Relaxed structures from a DFT study of a Si dangling bond (backed by two O and one Si) near the interface of SiO2 on Si(001) (model 2)

They can include metastable forms and reference structures, such as a clean host or a free molecule. Learned potentials proposed many of the starting structures, and made any amorphous part.

A reaction's end (H7O85Si167, net moment 1 μB), relaxed in r2SCAN:
259
Lattice="12.1738 0 0 0 12.1738 0 0.0833 -0.0539 29.9199" pbc="T T T"
H 12.124 8.178 0.052
Si 9.069 6.949 0.203
Si 7.027 10.747 0.537
Si 4.112 5.251 0.664
O 7.852 7.933 0.659
Si 0.935 0.406 0.813
O 8.605 5.574 0.923
H 3.527 1.232 1.116
Si 10.061 3.008 1.085
O 3.874 6.803 1.055
Si 11.165 7.754 1.087
O 2.045 11.421 1.14
Si 4.912 1.761 1.216
Si 0.024 4.096 1.213
Si 10.909 11.642 1.255
Si 7.317 8.842 1.936
O 2.987 9.1 1.883
Si 6.147 0.054 2.209
Si 8.734 4.591 2.228
Si 1.133 2.334 2.293
Si 4.737 3.76 2.367
Si 3.543 7.65 2.412
Si 9.92 1.15 2.478
Si 12.055 6.066 2.459
Si 10.994 9.653 2.461
Si 2.513 10.564 2.452
Si 6.739 4.272 3.532
Si 5.589 8 3.505
Si 7.929 0.66 3.632
Si 9.032 9.186 3.617
Si 4.353 11.496 3.612
Si 2.957 3.004 3.676
Si 1.797 6.674 3.7
Si 10.274 5.457 3.817
Si 0.636 10.221 3.825
Si 11.647 1.811 3.871
Si 6.13 6.125 4.895
Si 3.677 1.163 4.973
Si 7.308 2.476 4.988
Si 2.391 4.837 5.048
Si 9.639 7.348 5.042
Si 4.938 9.713 5.014
Si 8.491 10.992 5.014
Si 0.049 12.105 5.126
Si 10.972 3.654 5.155
Si 1.222 8.428 5.165
Si 5.487 1.828 6.348
Si 4.291 5.477 6.307
Si 1.894 0.561 6.416
Si 9.112 3.031 6.424
Si 7.856 6.701 6.403
Si 11.501 7.885 6.431
Si 3.103 9.091 6.402
Si 6.704 10.357 6.403
Si 10.335 11.537 6.401
Si 0.617 4.268 6.484
Si 6.096 0.009 7.737
Si 4.882 3.657 7.715
Si 3.679 7.269 7.745
Si 9.738 1.19 7.761
Si 1.25 2.396 7.77
Si 8.5 4.87 7.764
Si 12.142 6.086 7.817
Si 7.279 8.528 7.767
Si 10.937 9.726 7.779
Si 2.483 10.918 7.773
Si 7.92 0.581 9.111
Si 11.585 1.774 9.118
Si 3.068 3.035 9.116
Si 6.688 4.246 9.125
Si 1.832 6.712 9.121
Si 5.464 7.914 9.132
Si 9.108 9.117 9.124
Si 0.621 10.33 9.114
Si 4.293 11.569 9.12
Si 10.319 5.457 9.155
Si 3.668 1.201 10.493
Si 7.287 2.386 10.467
Si 10.944 3.594 10.465
Si 2.442 4.871 10.458
Si 6.098 6.096 10.476
Si 9.726 7.314 10.489
Si 1.225 8.533 10.507
Si 4.87 9.754 10.492
Si 8.526 10.943 10.491
Si 12.195 12.13 10.512
Si 9.116 2.955 11.815
Si 0.601 4.245 11.789
Si 4.273 5.48 11.818
Si 6.696 10.365 11.845
Si 1.861 0.562 11.876
Si 5.484 1.789 11.87
Si 7.91 6.728 11.851
Si 11.544 7.935 11.853
Si 3.044 9.183 11.867
Si 10.362 11.5 11.872
Si 1.25 2.436 13.141
Si 8.499 4.821 13.089
Si 12.122 6.066 13.128
Si 3.688 7.333 13.143
Si 9.71 1.13 13.215
Si 4.9 3.655 13.178
Si 7.35 8.596 13.222
Si 10.977 9.717 13.324
Si 6.035 12.123 13.267
Si 2.432 10.941 13.352
Si 1.8 6.732 14.377
Si 11.599 1.791 14.451
Si 3.08 3.035 14.507
Si 6.74 4.266 14.526
Si 10.269 5.424 14.461
Si 5.518 7.955 14.516
Si 7.869 0.511 14.607
Si 9.134 9.16 14.708
Si 0.597 10.342 14.765
Si 4.27 11.496 14.755
Si 2.537 4.979 15.698
Si 10.972 3.6 15.773
Si 6.348 6.196 15.82
Si 7.4 2.445 15.851
Si 9.399 7.105 15.87
Si 12.145 0.137 16.018
Si 3.666 1.277 15.967
Si 1.156 8.343 15.967
Si 4.862 9.564 16.125
Si 8.482 10.973 16.171
O 7.865 6.648 16.436
Si 0.601 4.489 16.957
Si 4.218 6.023 17.039
Si 11.48 7.292 17.126
Si 5.568 1.988 17.198
Si 9.354 2.608 17.182
Si 10.098 0.271 17.255
Si 1.788 0.902 17.343
Si 3.207 8.219 17.285
O 12.115 5.86 17.613
Si 6.747 9.939 17.573
O 5.308 3.322 18.091
O 6.057 0.849 18.245
H 2.15 11.949 18.239
Si 1.443 2.988 18.506
O 11.317 8.122 18.507
O 9.151 3.403 18.633
Si 4.254 4.387 18.71
O 2.991 8.543 18.885
O 2.875 3.586 19.032
Si 6.013 11.614 19.016
O 9.857 10.17 19.222
O 6.28 7.017 19.447
O 8.825 7.83 19.406
Si 7.256 8.326 19.361
Si 10.474 11.655 19.416
Si 10.222 8.642 19.553
O 4.52 11.41 19.617
O 0.457 2.899 19.791
O 12.044 11.663 19.872
O 4.844 4.911 20.119
Si 8.903 3.239 20.228
O 7.051 11.716 20.29
O 7.875 2.012 20.454
Si 2.945 8.333 20.493
Si 5.381 6.345 20.642
O 9.634 0.099 20.664
O 2.316 0.035 20.806
O 6.884 9.075 20.76
O 1.447 7.91 20.939
H 7.08 10.016 20.865
Si 8.114 0.525 21.026
O 10.298 2.889 20.963
O 8.246 4.521 20.97
O 4.08 7.268 20.962
O 10.97 8.643 20.976
Si 3.647 11.282 20.97
Si 11.883 2.736 21.205
O 3.24 9.746 21.204
Si 0.742 12.091 21.184
Si 12.2 7.894 21.716
O 0.141 1.291 21.782
O 11.727 6.353 21.788
O 6.296 5.984 21.939
O 4.555 11.732 22.221
O 0.13 3.833 22.295
Si 7.338 4.79 22.303
O 0.661 10.957 22.304
H 7.923 0.426 22.475
O 6.602 3.401 22.739
Si 12.016 5.274 22.942
O 0.116 8.607 23.18
O 8.244 5.219 23.583
Si 12.223 10.183 23.565
O 1.157 5.779 23.71
H 9.184 8.001 23.669
Si 4.592 0.014 23.766
O 4.962 1.579 23.755
O 10.713 10.734 23.786
O 10.817 5.293 24.007
Si 6.12 2.639 24.089
O 3.135 11.91 24.414
Si 9.427 4.786 24.608
O 5.705 11.4 24.618
O 9.551 3.171 24.72
O 7.334 1.841 24.825
O 8.202 10.649 24.758
O 0.963 10.472 24.879
O 3.243 5.208 25.006
O 5.61 6.356 24.953
O 6.32 8.883 24.95
Si 9.726 11.09 25.019
O 5.507 3.748 25.079
O 9.674 0.533 25.222
Si 1.659 5.399 25.183
Si 6.724 10.395 25.341
Si 8.839 1.91 25.434
Si 4.75 5.096 25.494
Si 2.386 10.969 25.488
O 0.976 3.977 25.606
Si 6.051 7.603 25.878
O 3.319 9.704 25.876
O 9.209 5.454 26.07
O 1.291 6.62 26.187
O 10.297 10.173 26.22
O 2.922 2.453 26.535
O 7.387 7.248 26.717
O 0.457 1.553 26.812
Si 1.387 2.906 26.759
O 4.862 7.906 26.932
O 2.15 11.748 26.882
O 8.774 2.226 27.016
O 6.673 10.544 26.973
O 4.732 5.158 27.112
H 3.63 2.633 27.162
Si 8.283 6.023 27.268
Si 3.734 8.995 27.282
O 12.019 8.499 27.485
Si 1.095 7.429 27.579
Si 11.125 9.869 27.564
Si 0.901 0.227 27.666
O 7.308 4.813 27.754
O 12.001 11.208 27.841
O 2.427 8.296 27.926
O 5.435 2.916 28.074
O 1.164 3.683 28.143
Si 5.774 4.508 28.147
O 5.502 0.295 28.262
O 4.418 10.055 28.313
Si 5.833 10.868 28.352
O 9.284 0.147 28.489
Si 8.878 1.716 28.529
O 9.156 6.59 28.516
O 0.918 6.274 28.72
O 10.005 9.78 28.758
Si 5.865 1.674 29.039
O 1.271 0.738 29.162
O 7.46 1.817 29.292
Si 1.314 4.786 29.292
O 9.881 2.643 29.394
O 5.495 5.124 29.606
Si 9.393 11.089 29.579
O 2.883 4.729 29.754

A reaction's end (H7O85Si167, net moment 1 μB), relaxed in r2SCAN:
259
Lattice="12.1738 0 0 0 12.1738 0 0.0833 -0.0539 29.9199" pbc="T T T"
H 12.116 8.173 0.049
Si 9.069 6.948 0.213
Si 7.03 10.748 0.543
Si 4.105 5.246 0.671
O 7.852 7.934 0.658
Si 0.936 0.408 0.818
O 8.599 5.57 0.92
H 3.525 1.231 1.103
Si 10.064 3.01 1.087
O 3.858 6.797 1.056
Si 11.165 7.753 1.093
O 2.045 11.42 1.138
Si 4.91 1.757 1.217
Si 0.026 4.097 1.219
Si 10.911 11.642 1.256
Si 7.317 8.839 1.942
O 2.986 9.099 1.879
Si 6.145 0.053 2.215
Si 8.735 4.589 2.23
Si 1.136 2.334 2.296
Si 4.737 3.755 2.37
Si 3.54 7.65 2.415
Si 9.921 1.15 2.477
Si 12.058 6.066 2.465
Si 10.994 9.655 2.463
Si 2.513 10.562 2.454
Si 6.741 4.27 3.533
Si 5.588 7.998 3.505
Si 7.931 0.66 3.635
Si 9.033 9.186 3.62
Si 4.351 11.495 3.617
Si 2.959 3.001 3.683
Si 1.798 6.675 3.708
Si 10.273 5.457 3.819
Si 0.637 10.22 3.829
Si 11.647 1.81 3.873
Si 6.13 6.123 4.894
Si 3.679 1.161 4.979
Si 7.309 2.476 4.989
Si 9.642 7.347 5.045
Si 4.94 9.711 5.016
Si 8.493 10.992 5.017
Si 2.394 4.835 5.054
Si 0.049 12.104 5.131
Si 10.972 3.654 5.158
Si 1.223 8.429 5.172
Si 4.293 5.477 6.31
Si 1.895 0.559 6.422
Si 5.489 1.827 6.353
Si 9.113 3.029 6.427
Si 7.859 6.698 6.404
Si 11.503 7.883 6.438
Si 3.106 9.091 6.406
Si 6.706 10.357 6.405
Si 10.336 11.537 6.406
Si 0.618 4.266 6.488
Si 6.099 0.008 7.743
Si 4.884 3.658 7.721
Si 3.682 7.267 7.749
Si 9.74 1.191 7.766
Si 1.253 2.394 7.774
Si 8.505 4.869 7.767
Si 12.146 6.085 7.821
Si 7.282 8.527 7.769
Si 10.94 9.725 7.783
Si 2.485 10.916 7.778
Si 7.923 0.579 9.118
Si 11.586 1.775 9.124
Si 3.071 3.035 9.12
Si 6.692 4.245 9.13
Si 1.838 6.71 9.127
Si 5.468 7.913 9.135
Si 9.11 9.116 9.127
Si 0.623 10.329 9.117
Si 4.295 11.568 9.126
Si 10.323 5.456 9.16
Si 3.672 1.201 10.497
Si 7.292 2.385 10.472
Si 10.948 3.596 10.473
Si 2.447 4.869 10.464
Si 6.103 6.095 10.479
Si 9.73 7.313 10.494
Si 1.228 8.533 10.51
Si 4.874 9.752 10.493
Si 8.529 10.941 10.494
Si 12.198 12.129 10.516
Si 9.12 2.958 11.82
Si 0.606 4.245 11.799
Si 4.28 5.476 11.821
Si 6.7 10.359 11.848
Si 1.864 0.558 11.878
Si 5.487 1.791 11.875
Si 7.916 6.725 11.856
Si 11.548 7.936 11.859
Si 3.047 9.181 11.866
Si 10.365 11.501 11.872
Si 1.26 2.432 13.145
Si 8.506 4.821 13.1
Si 12.117 6.067 13.136
Si 3.694 7.328 13.141
Si 9.717 1.133 13.213
Si 4.911 3.66 13.19
Si 7.356 8.595 13.228
Si 10.984 9.716 13.325
Si 2.435 10.938 13.348
Si 6.038 12.118 13.267
Si 1.808 6.725 14.375
Si 11.602 1.796 14.454
Si 3.09 3.029 14.513
Si 6.744 4.28 14.541
Si 10.265 5.434 14.478
Si 5.525 7.931 14.514
Si 7.873 0.517 14.6
Si 9.153 9.136 14.71
Si 0.606 10.34 14.765
Si 4.272 11.492 14.755
Si 2.522 4.964 15.699
Si 7.399 2.445 15.848
Si 10.959 3.6 15.781
Si 6.349 6.199 15.845
Si 9.405 7.102 15.902
Si 12.159 0.139 16.014
Si 3.673 1.268 15.975
Si 1.176 8.342 15.961
Si 4.85 9.545 16.105
Si 8.52 10.978 16.141
O 7.853 6.685 16.506
Si 0.587 4.489 16.956
Si 4.212 6.014 17.02
Si 11.498 7.295 17.098
Si 10.107 0.276 17.246
Si 5.571 1.992 17.196
Si 9.345 2.599 17.174
Si 1.794 0.913 17.35
Si 3.212 8.202 17.275
Si 6.748 9.971 17.514
O 12.121 5.868 17.618
O 5.292 3.304 18.118
O 6.086 0.866 18.275
H 2.146 11.965 18.258
Si 1.438 3.002 18.509
O 11.35 8.135 18.491
O 9.123 3.377 18.639
Si 4.243 4.393 18.697
O 2.998 8.528 18.888
Si 5.998 11.618 18.987
O 2.86 3.615 19.062
Si 7.318 8.305 19.196
O 9.843 10.157 19.233
O 8.852 7.814 19.425
Si 10.477 11.647 19.397
O 6.282 7.109 19.509
Si 10.266 8.64 19.536
O 4.527 11.4 19.623
O 0.445 2.895 19.796
O 12.039 11.638 19.876
O 4.872 4.922 20.104
Si 8.885 3.211 20.227
O 7.056 11.645 20.303
O 7.852 1.978 20.473
Si 2.94 8.331 20.488
Si 5.371 6.345 20.649
O 9.63 0.068 20.664
O 7.07 9.233 20.729
H 7.129 10.282 20.699
O 2.312 0.032 20.811
Si 8.126 0.503 21.039
O 10.275 2.858 20.969
O 8.225 4.497 20.966
O 4.09 7.281 20.985
O 1.451 7.905 20.954
O 10.971 8.627 20.978
Si 3.639 11.283 20.971
Si 11.867 2.724 21.202
O 3.254 9.741 21.203
Si 0.734 12.08 21.184
H 7.295 8.842 21.587
Si 12.203 7.882 21.728
O 0.126 1.277 21.78
O 11.724 6.344 21.795
O 6.327 6.021 21.931
O 4.564 11.726 22.215
O 0.102 3.818 22.3
Si 7.341 4.79 22.307
O 0.664 10.942 22.301
H 7.916 0.371 22.482
O 6.582 3.422 22.751
Si 12.014 5.262 22.949
O 0.105 8.601 23.188
O 8.259 5.236 23.568
Si 12.223 10.18 23.569
O 4.964 1.576 23.748
O 1.163 5.766 23.703
Si 4.593 0.011 23.765
O 10.71 10.73 23.78
O 10.82 5.299 24.02
Si 6.111 2.643 24.099
O 3.136 11.909 24.406
Si 9.428 4.787 24.613
O 5.714 11.386 24.596
O 9.539 3.171 24.708
O 8.205 10.634 24.736
O 7.331 1.842 24.818
O 6.337 8.872 24.927
O 0.965 10.474 24.876
O 3.246 5.224 25.008
O 5.62 6.349 24.951
Si 9.726 11.089 25.019
O 5.494 3.743 25.091
O 9.663 0.532 25.211
Si 1.659 5.399 25.184
Si 6.729 10.388 25.341
Si 8.836 1.911 25.436
Si 4.748 5.099 25.507
Si 2.387 10.972 25.489
O 0.983 3.972 25.598
Si 6.058 7.6 25.877
O 3.327 9.711 25.866
O 9.199 5.453 26.07
O 1.279 6.622 26.18
O 10.295 10.17 26.215
O 2.926 2.469 26.546
O 7.393 7.252 26.714
O 0.462 1.554 26.807
Si 1.386 2.91 26.765
O 4.865 7.916 26.916
O 2.155 11.753 26.879
O 8.779 2.229 27.013
O 6.673 10.535 26.964
O 4.733 5.169 27.12
H 3.628 2.632 27.187
Si 8.281 6.024 27.279
Si 3.737 9.003 27.277
O 12.019 8.501 27.479
Si 1.093 7.43 27.578
Si 11.124 9.87 27.566
Si 0.903 0.229 27.668
O 7.302 4.816 27.754
O 12.003 11.209 27.825
O 2.428 8.3 27.909
O 5.429 2.919 28.076
O 1.143 3.694 28.139
O 5.52 0.297 28.247
Si 5.77 4.51 28.159
O 4.423 10.061 28.303
Si 5.843 10.87 28.357
O 9.278 0.148 28.485
Si 8.881 1.72 28.533
O 9.157 6.591 28.519
O 0.927 6.277 28.718
O 10.002 9.786 28.752
Si 5.865 1.675 29.041
O 1.272 0.736 29.161
O 7.46 1.833 29.285
Si 1.314 4.786 29.299
O 9.887 2.645 29.39
O 5.494 5.129 29.614
Si 9.392 11.094 29.584
O 2.889 4.72 29.737

A reaction's end (H7O85Si167, net moment 1 μB), relaxed in r2SCAN:
259
Lattice="12.1738 0 0 0 12.1738 0 0.0833 -0.0539 29.9199" pbc="T T T"
H 12.132 8.182 0.056
Si 9.073 6.943 0.202
Si 7.026 10.739 0.547
Si 4.114 5.245 0.662
O 7.857 7.926 0.662
Si 0.929 0.403 0.829
O 8.613 5.568 0.924
O 3.88 6.799 1.049
H 3.526 1.228 1.126
Si 10.067 3.002 1.106
Si 11.17 7.751 1.085
O 2.048 11.421 1.135
Si 4.912 1.756 1.222
Si 0.029 4.089 1.224
Si 10.907 11.636 1.267
Si 7.323 8.834 1.94
O 2.998 9.099 1.876
Si 6.151 0.051 2.213
Si 8.741 4.59 2.233
Si 1.139 2.33 2.303
Si 4.743 3.758 2.366
Si 3.551 7.649 2.405
Si 2.521 10.562 2.446
Si 9.927 1.144 2.492
Si 12.063 6.066 2.458
Si 10.999 9.646 2.465
Si 6.745 4.271 3.53
Si 5.595 7.997 3.502
Si 7.933 0.659 3.637
Si 9.038 9.182 3.618
Si 4.359 11.494 3.611
Si 2.966 3.004 3.677
Si 1.806 6.675 3.694
Si 10.282 5.459 3.818
Si 0.646 10.221 3.82
Si 11.655 1.811 3.88
Si 6.139 6.125 4.891
Si 3.689 1.163 4.97
Si 7.317 2.478 4.987
Si 2.402 4.84 5.044
Si 9.649 7.349 5.041
Si 4.949 9.712 5.01
Si 8.5 10.99 5.013
Si 0.061 12.103 5.125
Si 10.982 3.657 5.155
Si 1.237 8.431 5.158
Si 5.497 1.83 6.345
Si 4.302 5.48 6.301
Si 1.909 0.562 6.41
Si 9.122 3.034 6.42
Si 7.866 6.703 6.399
Si 11.515 7.893 6.42
Si 3.116 9.092 6.396
Si 6.714 10.358 6.4
Si 10.346 11.538 6.395
Si 0.629 4.273 6.478
Si 6.108 0.013 7.733
Si 4.895 3.661 7.708
Si 3.696 7.272 7.738
Si 9.751 1.192 7.752
Si 1.266 2.399 7.759
Si 8.514 4.875 7.757
Si 12.162 6.099 7.802
Si 7.292 8.531 7.762
Si 10.953 9.73 7.772
Si 2.501 10.92 7.766
Si 7.933 0.588 9.103
Si 11.602 1.775 9.102
Si 3.082 3.038 9.106
Si 6.701 4.253 9.116
Si 10.339 5.475 9.133
Si 1.851 6.716 9.111
Si 5.479 7.919 9.127
Si 9.124 9.125 9.114
Si 0.639 10.334 9.102
Si 4.307 11.572 9.116
Si 10.975 3.612 10.426
Si 2.461 4.875 10.445
Si 3.683 1.206 10.484
Si 7.303 2.396 10.456
Si 6.118 6.103 10.469
Si 9.745 7.325 10.477
Si 1.247 8.539 10.494
Si 4.889 9.759 10.488
Si 8.542 10.951 10.48
Si 0.043 12.133 10.499
Si 9.147 3 11.766
Si 0.622 4.24 11.77
Si 4.292 5.478 11.805
Si 7.929 6.747 11.841
Si 11.567 7.942 11.835
Si 6.715 10.375 11.838
Si 1.88 0.561 11.87
Si 5.498 1.794 11.86
Si 3.063 9.184 11.861
Si 10.379 11.513 11.853
Si 9.758 1.19 13.145
Si 1.279 2.438 13.135
Si 8.525 4.844 13.071
Si 12.137 6.062 13.097
Si 3.707 7.328 13.128
Si 4.917 3.656 13.172
Si 7.366 8.61 13.219
Si 10.993 9.727 13.302
Si 2.459 10.941 13.348
Si 6.059 12.134 13.258
Si 1.818 6.7 14.345
Si 11.62 1.811 14.438
Si 10.288 5.454 14.449
Si 7.923 0.608 14.517
Si 3.11 3.015 14.511
Si 6.763 4.287 14.5
Si 5.535 7.946 14.506
Si 9.152 9.176 14.703
Si 0.61 10.342 14.747
Si 4.302 11.488 14.762
Si 2.549 4.957 15.691
Si 7.429 2.488 15.831
Si 10.986 3.625 15.758
Si 6.365 6.194 15.809
Si 9.407 7.121 15.884
Si 1.123 8.305 15.906
Si 12.185 0.152 15.998
Si 3.714 1.262 15.984
Si 8.648 11.137 15.998
Si 4.791 9.505 16.106
O 7.876 6.647 16.431
Si 0.611 4.484 16.961
Si 4.246 5.965 17.036
Si 11.491 7.283 17.119
Si 5.638 1.949 17.204
Si 9.371 2.652 17.179
Si 3.124 8.126 17.232
Si 10.157 0.331 17.252
Si 1.82 0.889 17.336
O 12.127 5.854 17.619
O 6.263 0.735 18.1
Si 6.167 9.601 18.056
O 5.325 3.206 18.199
H 2.136 11.925 18.237
Si 1.434 2.959 18.504
O 11.397 8.156 18.48
O 9.128 3.445 18.625
Si 4.266 4.324 18.727
O 2.777 8.368 18.82
H 5.048 9.119 18.944
O 2.862 3.561 19.028
Si 5.989 11.658 19.081
O 9.872 10.162 19.188
O 8.939 7.769 19.387
Si 10.476 11.648 19.404
Si 7.362 8.199 19.536
Si 10.294 8.65 19.533
O 6.457 6.849 19.64
O 4.489 11.848 19.676
O 0.438 2.834 19.781
O 12.034 11.654 19.897
O 4.784 4.887 20.147
Si 8.867 3.259 20.219
O 7.041 11.702 20.344
O 7.867 2.004 20.419
Si 2.946 8.339 20.431
O 9.627 0.096 20.642
Si 5.37 6.284 20.712
O 2.256 0.117 20.877
O 4.127 7.319 20.91
O 3.288 9.827 20.933
Si 8.119 0.533 21.029
O 10.268 2.933 20.953
O 8.179 4.514 20.987
O 11.045 8.687 20.954
O 7.174 8.963 20.964
H 7.181 9.93 20.971
Si 3.611 11.399 20.953
O 1.513 7.943 21.068
Si 11.848 2.739 21.195
Si 0.687 12.108 21.229
O 12.215 1.292 21.817
O 11.727 6.384 21.799
Si 12.224 7.919 21.754
O 6.175 5.871 22.064
O 0.136 3.855 22.249
Si 7.299 4.734 22.349
O 0.648 10.962 22.344
O 4.483 11.666 22.281
H 7.963 0.474 22.484
O 6.638 3.307 22.773
Si 12.005 5.277 22.93
O 0.079 8.615 23.228
O 8.217 5.195 23.605
Si 12.199 10.191 23.605
O 1.136 5.771 23.724
Si 4.556 -0.016 23.809
O 4.942 1.545 23.781
O 10.691 10.746 23.811
O 10.794 5.256 23.982
Si 6.107 2.591 24.127
O 3.103 11.912 24.476
Si 9.413 4.761 24.612
O 9.518 3.145 24.728
O 5.675 11.374 24.654
O 8.182 10.641 24.774
O 7.302 1.801 24.9
O 0.935 10.471 24.924
O 3.225 5.197 25.017
O 5.594 6.342 24.971
O 6.308 8.864 24.966
Si 9.703 11.08 25.047
O 5.486 3.733 25.074
Si 1.642 5.388 25.193
O 9.656 0.519 25.272
Si 6.709 10.375 25.362
Si 8.821 1.894 25.472
Si 4.734 5.08 25.5
Si 2.362 10.954 25.535
O 0.961 3.963 25.614
Si 6.042 7.586 25.895
O 3.298 9.685 25.903
O 9.216 5.44 26.073
O 1.277 6.608 26.201
O 10.277 10.148 26.237
O 2.912 2.438 26.541
O 7.384 7.232 26.723
O 0.448 1.539 26.817
Si 1.377 2.892 26.765
O 2.137 11.723 26.936
O 8.783 2.238 27.047
O 4.857 7.892 26.955
O 6.669 10.518 26.995
O 4.721 5.134 27.118
H 3.62 2.621 27.168
Si 8.284 6.009 27.269
Si 3.727 8.978 27.306
O 12.014 8.492 27.501
Si 1.085 7.416 27.594
Si 11.112 9.857 27.579
Si 0.88 0.219 27.688
O 7.307 4.799 27.752
O 11.974 11.204 27.857
O 2.421 8.274 27.95
O 5.442 2.898 28.075
O 1.159 3.672 28.149
Si 5.774 4.492 28.147
O 5.507 0.279 28.275
O 4.412 10.041 28.334
Si 5.83 10.851 28.37
O 9.279 0.14 28.504
O 9.157 6.578 28.517
Si 8.88 1.71 28.554
O 0.904 6.259 28.732
O 9.995 9.768 28.777
Si 5.867 1.662 29.047
O 1.241 0.746 29.179
O 7.459 1.809 29.314
Si 1.312 4.773 29.299
O 9.885 2.633 29.418
O 5.497 5.112 29.605
Si 9.388 11.082 29.593
O 2.883 4.722 29.753
